Relaxed structures from a DFT study of C6H6 adsorbed on methylated amorphous SiO2 (a model of SiOCH), with 2.8 Si-CH3 and 1.4 OH per nm²

They can include metastable forms and reference structures, such as a clean host or a free molecule. Learned potentials proposed many of the starting structures, and made any amorphous part.

A slab (C4H20O56Si29), relaxed in r2SCAN+rVV10 with the first 34 atoms held:
109
Lattice="12.0481 0 0 -0.1842 12.0409 0 0 0 30" pbc="T T F"
H 6.495 8.504 6
H 1.397 2.37 6.221
H 5.891 4.253 6.189
H 11.44 11.547 6.235
O 0.269 11.591 6.618
O 0.771 2.226 6.933
O 8.161 3.645 7.092
H 10.633 4.226 7.212
Si 6.606 3.958 7.436
Si 6.571 8.685 7.449
Si 0.771 0.764 7.654
O 7.192 10.182 7.744
H 2.94 4.14 7.884
Si 9.444 3.98 8.027
O 5.941 2.668 8.148
O 7.549 7.546 8.092
O 5.076 8.57 8.086
O 2.237 0.405 8.21
O 6.488 5.182 8.481
O 9.145 0.083 8.704
O 11.695 0.874 8.784
O 9.067 5.368 8.81
O 3.884 10.753 8.875
O 9.703 2.679 8.951
Si 7.654 6.183 8.968
Si 7.948 10.878 9.001
Si 3.326 0.06 9.346
Si 10.2 1.178 9.301
Si 4.285 9.267 9.312
O 8.806 9.659 9.647
O 2.968 8.441 9.835
O 6.863 11.426 10.101
O 5.329 9.28 10.562
O 2.308 11.819 10.685
Si 3.014 4.297 9.331
O 3.009 5.892 9.471
O 4.473 1.164 9.663
Si 5.367 2.515 9.67
O 4.383 3.745 9.99
O 1.801 3.596 10.151
O 7.306 6.465 10.516
Si 2.849 7.024 10.582
O 6.538 2.629 10.808
O 10.324 1.084 10.903
Si 9.202 9.482 11.212
O 1.408 6.795 11.294
O 11.728 3.254 11.549
O 10.682 10.028 11.474
O 4.136 7.033 11.583
Si 1.3 3.315 11.668
O 9.018 7.969 11.72
Si 7.092 11.467 11.715
Si 10.468 2.325 11.933
O 9.043 3.151 11.876
Si 4.968 8.402 11.918
Si 7.577 2.414 12.038
Si 7.673 7.093 11.952
Si 2.008 0.295 12.132
O 7.929 0.848 12.063
O 8.181 10.356 12.097
O 1.97 1.929 12.216
O 0.317 11.833 12.333
O 6.408 7.968 12.517
O 1.688 4.574 12.643
O 5.863 11.262 12.743
Si 1.159 6.121 12.756
Si 11.44 10.6 12.777
O 3.972 9.249 12.866
O 7.999 5.964 13.034
O 0.284 9.351 13.275
O 2.735 11.619 13.264
O 10.764 1.801 13.419
O 11.7 6.126 13.36
O 7.068 2.763 13.537
H 9.217 3.893 13.739
O 1.935 7.169 13.746
O 10.421 11.229 13.892
Si 3.354 10.28 13.957
Si 1.136 8.476 14.345
Si 5.963 11.248 14.41
Si 10.309 0.687 14.504
O 9.169 4.28 14.623
Si 8.5 5.772 14.575
H 7.054 9.116 14.717
H 8.275 10.38 14.719
O 8.769 1.014 14.829
O 6.219 0.731 14.923
Si 7.372 1.869 14.907
Si 11.299 6.483 14.939
O 2.258 9.506 14.881
O 4.53 10.713 14.949
O 9.708 6.81 14.953
C 7.271 10.132 15.052
H 6.23 5.461 15.434
O 0.056 7.861 15.378
C 7.099 6.051 15.728
H 6.815 7.105 15.699
H 11.431 4.171 15.775
O 11.13 0.866 15.887
H 11.939 0.37 16.011
H 0.877 5.079 16.082
C 11.834 5.138 16.072
H 7.246 10.146 16.144
C 7.235 2.77 16.496
H 6.319 3.359 16.546
H 8.087 3.413 16.694
H 7.357 5.806 16.759
H 11.51 5.349 17.094
H 7.18 2.011 17.28

A slab (C10H26O56Si29), relaxed in r2SCAN+rVV10 with the first 34 atoms held:
121
Lattice="12.0481 0 0 -0.1842 12.0409 0 0 0 30" pbc="T T F"
H 6.495 8.504 6
H 1.397 2.37 6.221
H 5.891 4.253 6.189
H 11.44 11.547 6.236
O 0.269 11.59 6.618
O 0.771 2.226 6.933
O 8.161 3.645 7.092
H 10.634 4.226 7.212
Si 6.606 3.958 7.436
Si 6.571 8.685 7.449
Si 0.771 0.764 7.654
O 7.192 10.182 7.744
H 2.94 4.14 7.884
Si 9.444 3.98 8.027
O 5.941 2.668 8.148
O 7.549 7.546 8.092
O 5.076 8.57 8.086
O 2.237 0.405 8.21
O 6.488 5.182 8.481
O 9.145 0.083 8.704
O 11.695 0.874 8.784
O 9.067 5.368 8.81
O 3.884 10.753 8.875
O 9.703 2.679 8.951
Si 7.654 6.183 8.968
Si 7.948 10.878 9
Si 3.326 0.06 9.346
Si 10.2 1.178 9.301
Si 4.285 9.267 9.312
O 8.806 9.659 9.647
O 2.968 8.441 9.835
O 6.863 11.426 10.101
O 5.329 9.28 10.562
O 2.308 11.819 10.685
Si 3.013 4.295 9.329
O 3.012 5.889 9.473
O 4.473 1.162 9.661
Si 5.365 2.513 9.669
O 4.38 3.742 9.993
O 1.796 3.586 10.132
O 7.308 6.457 10.52
Si 2.846 7.024 10.579
O 6.532 2.621 10.811
O 10.323 1.089 10.904
Si 9.201 9.479 11.213
O 1.399 6.803 11.278
O 11.718 3.268 11.529
O 10.678 10.023 11.488
Si 1.29 3.316 11.65
O 4.129 7.033 11.587
O 9.016 7.965 11.719
Si 7.093 11.467 11.714
Si 10.461 2.34 11.922
O 9.033 3.16 11.863
Si 4.966 8.403 11.918
Si 7.576 2.412 12.038
Si 7.673 7.088 11.957
Si 1.998 0.292 12.131
O 7.935 0.846 12.069
O 8.173 10.349 12.095
O 1.953 1.927 12.201
O 0.313 11.822 12.339
O 6.404 7.962 12.517
O 1.689 4.581 12.61
Si 1.16 6.126 12.741
O 5.861 11.267 12.739
Si 11.423 10.603 12.798
O 3.978 9.254 12.867
O 7.997 5.972 13.054
O 0.251 9.352 13.319
O 2.739 11.626 13.261
O 10.757 1.831 13.412
O 11.706 6.122 13.352
O 7.067 2.766 13.535
H 9.195 3.895 13.746
O 1.938 7.18 13.722
H 3.98 2.811 13.786
O 10.38 11.25 13.877
Si 3.354 10.286 13.956
H 4.106 5.254 14.157
Si 1.139 8.474 14.355
Si 5.969 11.247 14.406
Si 10.32 0.706 14.494
O 9.156 4.277 14.633
Si 8.511 5.783 14.591
H 7.071 9.114 14.687
H 8.279 10.389 14.73
C 3.792 3.219 14.772
O 6.24 0.726 14.921
O 8.788 1.06 14.862
Si 7.369 1.887 14.916
Si 11.322 6.462 14.938
O 2.27 9.498 14.879
O 4.529 10.727 14.947
C 3.869 4.591 14.983
O 9.736 6.805 14.954
C 7.272 10.125 15.043
O 0.093 7.82 15.401
H 6.275 5.483 15.547
H 3.423 1.299 15.658
H 11.38 4.145 15.701
H 6.86 7.139 15.733
O 11.279 0.768 15.796
C 3.474 2.368 15.825
C 7.15 6.087 15.78
H 0.88 4.963 16
C 11.841 5.076 16.029
H 7.232 10.12 16.135
H 11.312 1.586 16.296
C 3.639 5.115 16.251
H 3.698 6.185 16.414
C 7.18 2.799 16.494
H 6.256 3.378 16.505
H 8.019 3.451 16.718
H 7.453 5.875 16.806
C 3.244 2.891 17.093
H 11.555 5.266 17.067
H 7.098 2.045 17.282
C 3.332 4.263 17.308
H 3.003 2.228 17.916
H 3.156 4.67 18.297

A slab (C10H26O56Si29), relaxed in r2SCAN+rVV10 with the first 34 atoms held:
121
Lattice="12.0481 0 0 -0.1842 12.0409 0 0 0 30" pbc="T T F"
H 6.495 8.504 6
H 1.397 2.37 6.221
H 5.891 4.253 6.189
H 11.44 11.547 6.236
O 0.269 11.59 6.618
O 0.771 2.226 6.933
O 8.161 3.645 7.092
H 10.634 4.226 7.212
Si 6.606 3.958 7.436
Si 6.571 8.685 7.449
Si 0.771 0.764 7.654
O 7.192 10.182 7.744
H 2.94 4.14 7.884
Si 9.444 3.98 8.027
O 5.941 2.668 8.148
O 7.549 7.546 8.092
O 5.076 8.57 8.086
O 2.237 0.405 8.21
O 6.488 5.182 8.481
O 9.145 0.083 8.704
O 11.695 0.874 8.784
O 9.067 5.368 8.81
O 3.884 10.753 8.875
O 9.703 2.679 8.951
Si 7.654 6.183 8.968
Si 7.948 10.878 9
Si 3.326 0.06 9.346
Si 10.2 1.178 9.301
Si 4.285 9.267 9.312
O 8.806 9.659 9.647
O 2.968 8.441 9.835
O 6.863 11.426 10.101
O 5.329 9.28 10.562
O 2.308 11.819 10.685
Si 3.014 4.294 9.329
O 3.01 5.888 9.473
O 4.473 1.163 9.661
Si 5.366 2.513 9.67
O 4.382 3.743 9.994
O 1.799 3.582 10.134
O 7.309 6.457 10.52
Si 2.844 7.024 10.578
O 6.532 2.62 10.813
O 10.321 1.087 10.904
Si 9.202 9.478 11.213
O 1.395 6.805 11.274
O 11.719 3.264 11.525
O 10.679 10.024 11.485
O 4.128 7.032 11.586
Si 1.29 3.314 11.65
O 9.017 7.964 11.719
Si 7.093 11.465 11.715
Si 10.461 2.338 11.922
O 9.033 3.157 11.867
Si 4.966 8.401 11.918
Si 7.575 2.409 12.041
Si 7.674 7.088 11.957
Si 1.999 0.293 12.131
O 7.935 0.843 12.07
O 8.174 10.347 12.095
O 1.959 1.929 12.207
O 0.312 11.827 12.337
O 6.405 7.96 12.516
O 1.679 4.585 12.608
Si 1.152 6.13 12.736
O 5.862 11.263 12.741
Si 11.424 10.606 12.794
O 3.979 9.251 12.87
O 7.997 5.971 13.053
O 11.698 6.127 13.349
O 0.255 9.357 13.315
O 2.737 11.621 13.259
O 10.763 1.83 13.412
O 7.066 2.759 13.539
H 4.09 3.911 13.691
H 9.198 3.892 13.74
O 1.931 7.181 13.718
O 10.382 11.25 13.876
Si 3.355 10.283 13.957
Si 1.136 8.477 14.353
Si 5.973 11.238 14.408
Si 10.327 0.706 14.494
O 9.16 4.273 14.628
Si 8.511 5.777 14.59
H 3.647 1.677 14.666
C 3.841 3.816 14.741
H 7.069 9.1 14.695
H 8.279 10.374 14.722
O 6.254 0.714 14.928
O 8.797 1.06 14.865
Si 7.376 1.881 14.92
Si 11.318 6.465 14.936
O 2.27 9.496 14.88
O 4.53 10.726 14.948
O 9.732 6.803 14.958
C 7.274 10.113 15.043
H 3.939 5.93 15.111
C 3.59 2.562 15.287
O 0.088 7.825 15.397
C 3.769 4.951 15.543
H 6.285 5.443 15.553
H 11.356 4.156 15.727
H 6.835 7.113 15.722
O 11.292 0.766 15.792
C 7.148 6.068 15.779
H 0.879 4.947 15.967
C 11.845 5.082 16.028
H 7.241 10.116 16.136
H 11.344 1.588 16.282
C 7.185 2.789 16.5
H 6.251 3.355 16.519
C 3.28 2.44 16.637
H 8.016 3.453 16.721
H 7.457 5.871 16.807
C 3.469 4.829 16.896
H 3.092 1.459 17.059
H 11.597 5.292 17.071
H 7.12 2.032 17.286
C 3.226 3.573 17.444
H 3.419 5.713 17.521
H 2.993 3.477 18.498

A slab (C10H26O56Si29), relaxed in r2SCAN+rVV10 with the first 34 atoms held:
121
Lattice="12.0481 0 0 -0.1842 12.0409 0 0 0 30" pbc="T T F"
H 6.495 8.504 6
H 1.397 2.37 6.221
H 5.891 4.253 6.189
H 11.44 11.547 6.236
O 0.269 11.59 6.618
O 0.771 2.226 6.933
O 8.161 3.645 7.092
H 10.634 4.226 7.212
Si 6.606 3.958 7.436
Si 6.571 8.685 7.449
Si 0.771 0.764 7.654
O 7.192 10.182 7.744
H 2.94 4.14 7.884
Si 9.444 3.98 8.027
O 5.941 2.668 8.148
O 7.549 7.546 8.092
O 5.076 8.57 8.086
O 2.237 0.405 8.21
O 6.488 5.182 8.481
O 9.145 0.083 8.704
O 11.695 0.874 8.784
O 9.067 5.368 8.81
O 3.884 10.753 8.875
O 9.703 2.679 8.951
Si 7.654 6.183 8.968
Si 7.948 10.878 9
Si 3.326 0.06 9.346
Si 10.2 1.178 9.301
Si 4.285 9.267 9.312
O 8.806 9.659 9.647
O 2.968 8.441 9.835
O 6.863 11.426 10.101
O 5.329 9.28 10.562
O 2.308 11.819 10.685
Si 3.013 4.295 9.329
O 3.007 5.889 9.474
O 4.472 1.163 9.663
Si 5.366 2.514 9.67
O 4.38 3.743 9.993
O 1.796 3.584 10.133
O 7.308 6.46 10.519
Si 2.844 7.025 10.58
O 6.533 2.626 10.811
O 10.324 1.087 10.903
Si 9.198 9.481 11.215
O 1.398 6.804 11.283
O 11.721 3.264 11.533
O 10.673 10.031 11.491
O 4.128 7.033 11.587
Si 1.291 3.317 11.651
O 9.014 7.967 11.72
Si 7.09 11.468 11.715
Si 10.464 2.335 11.926
O 9.037 3.156 11.87
Si 4.965 8.402 11.917
Si 7.575 2.412 12.04
Si 7.671 7.089 11.957
Si 2.001 0.294 12.129
O 7.932 0.847 12.063
O 8.171 10.35 12.098
O 1.957 1.928 12.205
O 0.316 11.826 12.341
O 6.403 7.965 12.517
O 1.692 4.581 12.611
Si 1.159 6.125 12.745
O 5.858 11.267 12.74
Si 11.424 10.608 12.798
O 3.972 9.254 12.864
O 7.99 5.971 13.051
O 0.255 9.355 13.311
O 2.735 11.628 13.265
O 10.767 1.82 13.413
O 11.708 6.118 13.36
O 7.06 2.763 13.535
H 9.204 3.902 13.739
O 1.939 7.181 13.725
H 3.989 2.899 13.753
O 10.407 11.259 13.899
Si 3.353 10.283 13.954
H 4.054 5.314 14.285
Si 1.134 8.473 14.352
Si 5.966 11.248 14.407
Si 10.307 0.721 14.511
O 9.152 4.278 14.628
Si 8.507 5.781 14.59
H 7.062 9.114 14.694
H 8.274 10.387 14.728
O 8.767 1.036 14.842
C 3.794 3.235 14.764
O 6.226 0.728 14.922
Si 7.362 1.884 14.918
Si 11.315 6.461 14.945
O 9.73 6.809 14.947
O 2.261 9.505 14.878
O 4.526 10.723 14.947
C 7.268 10.126 15.045
C 3.838 4.592 15.065
O 0.085 7.828 15.396
H 3.495 1.251 15.525
H 6.278 5.461 15.558
H 6.839 7.127 15.724
C 3.505 2.309 15.76
H 11.362 4.153 15.786
C 7.146 6.08 15.78
H 0.021 0.768 15.905
O 11.122 0.918 15.893
H 0.868 4.974 16.018
C 11.831 5.096 16.059
H 7.231 10.126 16.138
C 3.601 5.023 16.367
C 7.197 2.792 16.499
H 6.282 3.385 16.523
H 3.637 6.081 16.601
H 8.051 3.426 16.716
H 7.457 5.882 16.806
C 3.265 2.74 17.061
H 11.569 5.326 17.094
H 7.115 2.036 17.284
C 3.318 4.097 17.366
H 3.049 2.019 17.839
H 3.134 4.432 18.379

A slab (C10H26O56Si29), relaxed in r2SCAN+rVV10 with the first 34 atoms held:
121
Lattice="12.0481 0 0 -0.1842 12.0409 0 0 0 30" pbc="T T F"
H 6.495 8.504 6
H 1.397 2.37 6.221
H 5.891 4.253 6.189
H 11.44 11.547 6.236
O 0.269 11.59 6.618
O 0.771 2.226 6.933
O 8.161 3.645 7.092
H 10.634 4.226 7.212
Si 6.606 3.958 7.436
Si 6.571 8.685 7.449
Si 0.771 0.764 7.654
O 7.192 10.182 7.744
H 2.94 4.14 7.884
Si 9.444 3.98 8.027
O 5.941 2.668 8.148
O 7.549 7.546 8.092
O 5.076 8.57 8.086
O 2.237 0.405 8.21
O 6.488 5.182 8.481
O 9.145 0.083 8.704
O 11.695 0.874 8.784
O 9.067 5.368 8.81
O 3.884 10.753 8.875
O 9.703 2.679 8.951
Si 7.654 6.183 8.968
Si 7.948 10.878 9
Si 3.326 0.06 9.346
Si 10.2 1.178 9.301
Si 4.285 9.267 9.312
O 8.806 9.659 9.647
O 2.968 8.441 9.835
O 6.863 11.426 10.101
O 5.329 9.28 10.562
O 2.308 11.819 10.685
Si 3.012 4.295 9.329
O 3.008 5.889 9.475
O 4.473 1.163 9.663
Si 5.366 2.514 9.67
O 4.38 3.743 9.992
O 1.795 3.585 10.134
O 7.307 6.461 10.518
Si 2.844 7.025 10.581
O 6.533 2.626 10.811
O 10.324 1.087 10.903
Si 9.198 9.481 11.214
O 1.399 6.804 11.285
O 11.721 3.263 11.535
O 10.674 10.032 11.489
O 4.129 7.034 11.588
Si 1.292 3.317 11.653
O 9.015 7.967 11.72
Si 7.091 11.468 11.715
Si 10.464 2.334 11.927
O 9.037 3.155 11.869
Si 4.966 8.403 11.918
Si 7.576 2.413 12.039
Si 7.671 7.09 11.956
Si 2.001 0.295 12.129
O 7.932 0.847 12.064
O 8.172 10.351 12.098
O 1.958 1.929 12.204
O 0.315 11.828 12.34
O 6.404 7.965 12.517
O 1.691 4.582 12.613
Si 1.16 6.125 12.748
O 5.859 11.268 12.741
Si 11.425 10.608 12.795
O 3.975 9.255 12.866
O 7.99 5.97 13.049
O 0.259 9.357 13.306
O 2.735 11.629 13.265
O 10.764 1.817 13.414
O 11.708 6.119 13.361
O 7.063 2.765 13.535
H 9.209 3.902 13.741
O 1.939 7.181 13.728
H 4.047 2.698 13.811
O 10.408 11.256 13.898
Si 3.353 10.285 13.954
H 4.109 5.144 14.176
Si 1.135 8.475 14.351
Si 5.966 11.25 14.407
Si 10.306 0.716 14.511
O 9.155 4.28 14.628
Si 8.506 5.782 14.587
H 7.061 9.115 14.703
H 8.274 10.386 14.72
O 8.768 1.038 14.845
C 3.825 3.104 14.79
O 6.227 0.73 14.923
Si 7.364 1.886 14.918
Si 11.311 6.466 14.945
O 9.726 6.814 14.943
O 2.261 9.507 14.878
O 4.525 10.728 14.948
C 3.867 4.479 14.997
C 7.27 10.129 15.046
O 0.081 7.834 15.394
H 6.272 5.465 15.54
H 3.502 1.179 15.677
H 6.842 7.125 15.73
C 3.506 2.25 15.839
H 11.364 4.158 15.787
C 7.142 6.076 15.774
H 0.005 0.678 15.924
O 11.124 0.909 15.894
H 0.863 4.989 16.03
C 11.825 5.105 16.063
H 7.241 10.136 16.139
C 3.595 5 16.258
H 3.628 6.072 16.418
C 7.197 2.792 16.499
H 6.279 3.381 16.524
H 8.048 3.431 16.715
H 7.447 5.864 16.8
C 3.233 2.772 17.1
H 11.553 5.334 17.097
H 7.121 2.036 17.284
C 3.281 4.146 17.31
H 2.993 2.106 17.92
H 3.068 4.551 18.292

A slab (C10H26O56Si29), relaxed in r2SCAN+rVV10 with the first 34 atoms held:
121
Lattice="12.0481 0 0 -0.1842 12.0409 0 0 0 30" pbc="T T F"
H 6.495 8.504 6
H 1.397 2.37 6.221
H 5.891 4.253 6.189
H 11.44 11.547 6.236
O 0.269 11.59 6.618
O 0.771 2.226 6.933
O 8.161 3.645 7.092
H 10.634 4.226 7.212
Si 6.606 3.958 7.436
Si 6.571 8.685 7.449
Si 0.771 0.764 7.654
O 7.192 10.182 7.744
H 2.94 4.14 7.884
Si 9.444 3.98 8.027
O 5.941 2.668 8.148
O 7.549 7.546 8.092
O 5.076 8.57 8.086
O 2.237 0.405 8.21
O 6.488 5.182 8.481
O 9.145 0.083 8.704
O 11.695 0.874 8.784
O 9.067 5.368 8.81
O 3.884 10.753 8.875
O 9.703 2.679 8.951
Si 7.654 6.183 8.968
Si 7.948 10.878 9
Si 3.326 0.06 9.346
Si 10.2 1.178 9.301
Si 4.285 9.267 9.312
O 8.806 9.659 9.647
O 2.968 8.441 9.835
O 6.863 11.426 10.101
O 5.329 9.28 10.562
O 2.308 11.819 10.685
Si 3.012 4.295 9.329
O 3.008 5.889 9.475
O 4.473 1.163 9.663
Si 5.366 2.514 9.67
O 4.379 3.743 9.993
O 1.795 3.584 10.132
O 7.307 6.461 10.518
Si 2.844 7.025 10.581
O 6.533 2.626 10.811
O 10.324 1.086 10.903
Si 9.198 9.481 11.214
O 1.398 6.804 11.284
O 11.72 3.262 11.534
O 10.673 10.032 11.488
O 4.128 7.033 11.588
Si 1.29 3.316 11.651
O 9.015 7.967 11.72
Si 7.09 11.468 11.715
Si 10.464 2.332 11.927
O 9.038 3.155 11.87
Si 4.965 8.403 11.918
Si 7.576 2.412 12.04
Si 7.671 7.09 11.957
Si 2.001 0.295 12.129
O 7.933 0.847 12.063
O 8.171 10.351 12.098
O 1.957 1.929 12.203
O 0.316 11.827 12.34
O 6.403 7.966 12.517
O 1.69 4.581 12.61
Si 1.16 6.125 12.746
O 5.859 11.269 12.742
Si 11.426 10.606 12.794
O 3.973 9.256 12.864
O 7.989 5.971 13.051
O 0.261 9.354 13.301
O 2.737 11.631 13.266
O 10.766 1.815 13.414
O 11.708 6.119 13.361
O 7.063 2.762 13.536
H 9.207 3.904 13.738
O 1.94 7.18 13.726
H 4.06 2.654 13.814
O 10.411 11.253 13.899
H 4.146 5.118 14.031
Si 3.353 10.286 13.954
Si 1.136 8.475 14.348
Si 5.967 11.25 14.409
Si 10.307 0.713 14.51
O 9.158 4.282 14.626
Si 8.509 5.783 14.588
H 7.063 9.114 14.696
H 8.275 10.387 14.731
O 8.767 1.032 14.84
C 3.847 3.121 14.768
O 6.226 0.729 14.926
Si 7.365 1.883 14.918
C 3.901 4.505 14.892
Si 11.314 6.466 14.944
O 9.729 6.816 14.943
O 2.261 9.507 14.877
O 4.526 10.724 14.948
C 7.269 10.127 15.047
O 0.084 7.835 15.392
H 6.28 5.465 15.553
H 6.847 7.127 15.733
H 3.516 1.254 15.771
H 11.354 4.163 15.804
C 7.15 6.079 15.781
H -0.002 0.67 15.932
O 11.119 0.908 15.895
C 3.53 2.333 15.869
H 0.865 4.979 16.019
C 3.641 5.103 16.121
C 11.828 5.107 16.066
H 7.232 10.126 16.14
H 3.682 6.182 16.215
C 7.21 2.791 16.5
H 6.299 3.389 16.525
H 8.069 3.419 16.714
H 7.461 5.872 16.806
C 3.27 2.932 17.098
H 11.574 5.35 17.101
C 3.33 4.316 17.225
H 7.125 2.034 17.284
H 3.03 2.319 17.959
H 3.131 4.781 18.184

A slab (C10H26O56Si29), relaxed in r2SCAN+rVV10 with the first 34 atoms held:
121
Lattice="12.0481 0 0 -0.1842 12.0409 0 0 0 30" pbc="T T F"
H 6.495 8.504 6
H 1.397 2.37 6.221
H 5.891 4.253 6.189
H 11.44 11.547 6.236
O 0.269 11.59 6.618
O 0.771 2.226 6.933
O 8.161 3.645 7.092
H 10.634 4.226 7.212
Si 6.606 3.958 7.436
Si 6.571 8.685 7.449
Si 0.771 0.764 7.654
O 7.192 10.182 7.744
H 2.94 4.14 7.884
Si 9.444 3.98 8.027
O 5.941 2.668 8.148
O 7.549 7.546 8.092
O 5.076 8.57 8.086
O 2.237 0.405 8.21
O 6.488 5.182 8.481
O 9.145 0.083 8.704
O 11.695 0.874 8.784
O 9.067 5.368 8.81
O 3.884 10.753 8.875
O 9.703 2.679 8.951
Si 7.654 6.183 8.968
Si 7.948 10.878 9
Si 3.326 0.06 9.346
Si 10.2 1.178 9.301
Si 4.285 9.267 9.312
O 8.806 9.659 9.647
O 2.968 8.441 9.835
O 6.863 11.426 10.101
O 5.329 9.28 10.562
O 2.308 11.819 10.685
Si 3.018 4.298 9.33
O 3.012 5.893 9.469
O 4.473 1.164 9.661
Si 5.368 2.513 9.672
O 4.387 3.746 9.99
O 1.805 3.597 10.147
O 7.306 6.459 10.517
Si 2.846 7.024 10.58
O 6.529 2.619 10.824
O 10.326 1.089 10.902
Si 9.196 9.48 11.214
O 1.403 6.794 11.287
O 11.724 3.27 11.526
O 10.672 10.03 11.487
O 4.129 7.034 11.586
Si 1.295 3.316 11.66
O 9.017 7.965 11.718
Si 7.092 11.469 11.714
Si 10.465 2.342 11.917
O 9.036 3.161 11.86
Si 4.965 8.402 11.918
Si 7.583 2.405 12.043
Si 7.673 7.089 11.951
Si 2 0.295 12.13
O 7.948 0.841 12.059
O 8.163 10.342 12.099
O 1.959 1.929 12.208
O 0.31 11.83 12.325
O 6.405 7.959 12.514
O 1.684 4.574 12.638
Si 1.156 6.119 12.749
O 5.859 11.286 12.743
Si 11.434 10.605 12.788
O 3.981 9.253 12.872
O 8.002 5.967 13.041
O 0.278 9.351 13.28
O 2.728 11.616 13.259
O 10.76 1.83 13.402
O 11.697 6.126 13.357
O 7.099 2.733 13.558
H 9.219 3.891 13.749
O 1.932 7.167 13.738
O 10.416 11.236 13.899
Si 3.35 10.285 13.957
Si 1.138 8.476 14.339
Si 5.964 11.239 14.407
Si 10.369 0.712 14.501
H 7.08 9.099 14.546
O 9.179 4.288 14.629
Si 8.505 5.776 14.58
H 8.266 10.38 14.785
O 8.818 0.991 14.858
Si 7.421 1.841 14.927
Si 11.304 6.475 14.937
O 2.263 9.497 14.882
O 4.523 10.728 14.949
O 6.269 0.703 14.963
O 9.715 6.815 14.963
C 7.247 10.072 15.01
H 6.234 5.479 15.446
O 0.064 7.853 15.38
O 11.364 0.99 15.737
C 7.11 6.058 15.74
H 6.835 7.115 15.72
H 11.441 4.162 15.779
H 0.886 5.071 16.074
C 11.843 5.131 16.07
H 7.135 9.957 16.09
H 11.443 0.346 16.448
C 7.288 2.757 16.511
H 6.389 3.373 16.549
H 8.157 3.376 16.712
H 9.738 9.43 16.727
H 7.371 5.801 16.767
H 11.525 5.347 17.093
H 0.104 9.556 17.212
H 7.203 2.004 17.299
C 10.115 10.207 17.384
C 11.479 10.281 17.652
H 8.186 11.09 17.738
C 9.248 11.137 17.949
C -0.074 11.287 18.478
H 0.989 11.349 18.675
C 9.925 0.098 18.778
C 11.288 0.175 19.042
H 9.248 0.824 19.211
H 11.674 0.963 19.678

A slab (C4H20O56Si29), relaxed in r2SCAN+rVV10 with the first 34 atoms held:
109
Lattice="12.0481 0 0 -0.1842 12.0409 0 0 0 30" pbc="T T F"
H 6.495 8.504 6
H 1.397 2.37 6.221
H 5.891 4.253 6.189
H 11.44 11.547 6.236
O 0.269 11.59 6.618
O 0.771 2.226 6.933
O 8.161 3.645 7.092
H 10.634 4.226 7.212
Si 6.606 3.958 7.436
Si 6.571 8.685 7.449
Si 0.771 0.764 7.654
O 7.192 10.182 7.744
H 2.94 4.14 7.884
Si 9.444 3.98 8.027
O 5.941 2.668 8.148
O 7.549 7.546 8.092
O 5.076 8.57 8.086
O 2.237 0.405 8.21
O 6.488 5.182 8.481
O 9.145 0.083 8.704
O 11.695 0.874 8.784
O 9.067 5.368 8.81
O 3.884 10.753 8.875
O 9.703 2.679 8.951
Si 7.654 6.183 8.968
Si 7.948 10.878 9
Si 3.326 0.06 9.346
Si 10.2 1.178 9.301
Si 4.285 9.267 9.312
O 8.806 9.659 9.647
O 2.968 8.441 9.835
O 6.863 11.426 10.101
O 5.329 9.28 10.562
O 2.308 11.819 10.685
Si 3.015 4.298 9.331
O 3.013 5.893 9.468
O 4.473 1.163 9.661
Si 5.366 2.514 9.669
O 4.384 3.745 9.99
O 1.802 3.599 10.151
O 7.307 6.462 10.517
Si 2.85 7.023 10.58
O 6.536 2.623 10.809
O 10.324 1.088 10.904
Si 9.204 9.48 11.212
O 1.407 6.793 11.288
O 11.726 3.262 11.541
O 10.683 10.025 11.477
O 4.136 7.032 11.583
Si 1.298 3.315 11.666
O 9.019 7.967 11.719
Si 7.093 11.465 11.714
Si 10.465 2.335 11.926
O 9.038 3.156 11.868
Si 4.968 8.402 11.919
Si 7.577 2.411 12.036
Si 7.674 7.091 11.952
Si 2.006 0.293 12.134
O 7.934 0.845 12.069
O 8.179 10.351 12.095
O 1.964 1.928 12.213
O 0.315 11.829 12.334
O 6.409 7.964 12.517
O 1.684 4.575 12.643
O 5.863 11.261 12.741
Si 1.157 6.123 12.751
Si 11.434 10.603 12.785
O 3.976 9.248 12.868
O 8.003 5.963 13.036
O 0.268 9.352 13.295
O 2.739 11.615 13.259
O 10.755 1.821 13.417
O 11.695 6.128 13.352
O 7.072 2.761 13.537
H 9.203 3.884 13.749
O 1.928 7.171 13.74
O 10.391 11.238 13.872
Si 3.353 10.28 13.959
Si 1.134 8.479 14.352
Si 5.965 11.242 14.407
Si 10.32 0.69 14.492
O 9.16 4.275 14.633
Si 8.498 5.773 14.577
H 7.072 9.114 14.691
H 8.281 10.389 14.727
O 6.232 0.723 14.923
O 8.786 1.038 14.857
Si 7.373 1.87 14.908
Si 11.302 6.481 14.931
O 2.266 9.497 14.882
O 4.533 10.711 14.948
O 9.711 6.802 14.959
C 7.275 10.126 15.044
H 6.229 5.467 15.449
O 0.063 7.845 15.387
H 11.413 4.164 15.71
C 7.099 6.061 15.73
H 6.812 7.114 15.688
O 11.264 0.753 15.804
H 0.878 5.034 16.036
C 11.836 5.111 16.041
H 7.237 10.123 16.136
H 11.221 1.538 16.353
C 7.202 2.778 16.492
H 6.277 3.353 16.521
H 8.038 3.439 16.703
H 7.361 5.833 16.764
H 11.522 5.299 17.07
H 7.14 2.024 17.28
